Relaxed structures: CsZn4PAs2

In CsZn4PAs2, a fraction x of the Zn atoms was replaced by Cd. Every composition used one cell of 16 atoms with 8 of these sites, and the atoms and the lattice relaxed.

CsZn4PAs2 (P4/mmm), relaxed in r2SCAN (VASP):
{"group": "P4/mmm", "cell": {"a": 4.133, "c": 10.566}, "sites": [["As", "2h", 0.5, 0.5, 0.2235], ["Cs", "1a", 0, 0, 0], ["P", "1b", 0, 0, 0.5], ["Zn", "4i", 0, 0.5, 0.3533]]}

CsZn4PAs2 (P4/mmm), relaxed in PBEsol (VASP):
{"group": "P4/mmm", "cell": {"a": 4.104, "c": 10.359}, "sites": [["As", "2h", 0.5, 0.5, 0.2182], ["Cs", "1a", 0, 0, 0], ["P", "1b", 0, 0, 0.5], ["Zn", "4i", 0, 0.5, 0.3525]]}

CsZn4PAs2 (P4/mmm), relaxed in N12 (VASP):
{"group": "P4/mmm", "cell": {"a": 4.082, "c": 10.466}, "sites": [["As", "2h", 0.5, 0.5, 0.224], ["Cs", "1a", 0, 0, 0], ["P", "1b", 0, 0, 0.5], ["Zn", "4i", 0, 0.5, 0.3561]]}

Cs2Zn7CdP2As4 (Fmm2), relaxed in PBEsol (VASP):
{"group": "Fmm2", "cell": {"a": 8.276, "b": 8.341, "c": 20.767}, "sites": [["As", "8c", 0, 0.2333, 0.3569], ["As", "8c", 0, 0.2479, 0.1408], ["Cd", "4a", 0, 0, 0.9237], ["Cs", "8d", 0.2453, 0, 0.7484], ["P", "8d", 0.2426, 0, 0.5028], ["Zn", "4a", 0, 0, 0.0746], ["Zn", "4a", 0, 0, 0.4301], ["Zn", "4a", 0, 0, 0.5768], ["Zn", "8b", 0.25, 0.25, 0.074], ["Zn", "8b", 0.25, 0.25, 0.4245]]}

Cs2Zn7CdP2As4 (Fmm2), relaxed in N12 (VASP):
{"group": "Fmm2", "cell": {"a": 8.235, "b": 8.299, "c": 21.003}, "sites": [["As", "8c", 0, 0.2332, 0.3598], ["As", "8c", 0, 0.2482, 0.1379], ["Cd", "4a", 0, 0, 0.9253], ["Cs", "8d", 0.2457, 0, 0.7484], ["P", "8d", 0.2429, 0, 0.5027], ["Zn", "4a", 0, 0, 0.073], ["Zn", "4a", 0, 0, 0.4318], ["Zn", "4a", 0, 0, 0.5745], ["Zn", "8b", 0.25, 0.25, 0.0723], ["Zn", "8b", 0.25, 0.25, 0.4265]]}

Cs2Zn3Cd5P2As4 (Fmm2), unstable to distortion according to a learned potential, relaxed in PBEsol (VASP):
{"group": "Fmm2", "cell": {"a": 8.601, "b": 8.713, "c": 21.061}, "sites": [["As", "8c", 0, 0.2335, 0.6487], ["As", "8c", 0, 0.2457, 0.8536], ["Cd", "4a", 0, 0, 0.0841], ["Cd", "4a", 0, 0, 0.4215], ["Cd", "4a", 0, 0, 0.928], ["Cd", "8b", 0.25, 0.25, 0.0743], ["Cs", "8d", 0.2456, 0, 0.2508], ["P", "8d", 0.2421, 0, 0.4986], ["Zn", "4a", 0, 0, 0.5781], ["Zn", "8b", 0.25, 0.25, 0.4183]]}

Cs2Zn3Cd5P2As4 (Fmm2), unstable to distortion according to a learned potential, relaxed in N12 (VASP):
{"group": "Fmm2", "cell": {"a": 8.576, "b": 8.684, "c": 21.348}, "sites": [["As", "8c", 0, 0.2336, 0.6455], ["As", "8c", 0, 0.2462, 0.8567], ["Cd", "4a", 0, 0, 0.082], ["Cd", "4a", 0, 0, 0.4237], ["Cd", "4a", 0, 0, 0.9293], ["Cd", "8b", 0.25, 0.25, 0.0727], ["Cs", "8d", 0.2461, 0, 0.2505], ["P", "8d", 0.2426, 0, 0.4987], ["Zn", "4a", 0, 0, 0.5762], ["Zn", "8b", 0.25, 0.25, 0.4202]]}

CsZnCd3PAs2 (Fmmm), unstable to distortion according to a learned potential, relaxed in PBEsol (VASP):
{"group": "Fmmm", "cell": {"a": 8.669, "b": 8.819, "c": 21.079}, "sites": [["As", "16n", 0.2336, 0, 0.1015], ["Cd", "8i", 0, 0, 0.3308], ["Cd", "16j", 0.25, 0.25, 0.172], ["Cs", "8h", 0, 0.2421, 0.5], ["P", "8c", 0, 0.25, 0.25], ["Zn", "8i", 0, 0, 0.1726]]}

CsZnCd3PAs2 (Fmmm), unstable to distortion according to a learned potential, relaxed in N12 (VASP):
{"group": "Fmmm", "cell": {"a": 8.65, "b": 8.797, "c": 21.367}, "sites": [["As", "16n", 0.2346, 0, 0.1047], ["Cd", "8i", 0, 0, 0.3284], ["Cd", "16j", 0.25, 0.25, 0.174], ["Cs", "8h", 0, 0.2439, 0.5], ["P", "8c", 0, 0.25, 0.25], ["Zn", "8i", 0, 0, 0.1734]]}

CsCd4PAs2 (P4/mmm), relaxed in r2SCAN (VASP):
{"group": "P4/mmm", "cell": {"a": 4.502, "c": 10.817}, "sites": [["As", "2h", 0.5, 0.5, 0.2043], ["Cd", "4i", 0, 0.5, 0.3426], ["Cs", "1a", 0, 0, 0], ["P", "1b", 0, 0, 0.5]]}

CsCd4PAs2 (P4/mmm), relaxed in PBEsol (VASP):
{"group": "P4/mmm", "cell": {"a": 4.45, "c": 10.569}, "sites": [["As", "2h", 0.5, 0.5, 0.1976], ["Cd", "4i", 0, 0.5, 0.3409], ["Cs", "1a", 0, 0, 0], ["P", "1b", 0, 0, 0.5]]}

CsCd4PAs2 (P4/mmm), relaxed in N12 (VASP):
{"group": "P4/mmm", "cell": {"a": 4.441, "c": 10.733}, "sites": [["As", "2h", 0.5, 0.5, 0.2047], ["Cd", "4i", 0, 0.5, 0.3449], ["Cs", "1a", 0, 0, 0], ["P", "1b", 0, 0, 0.5]]}
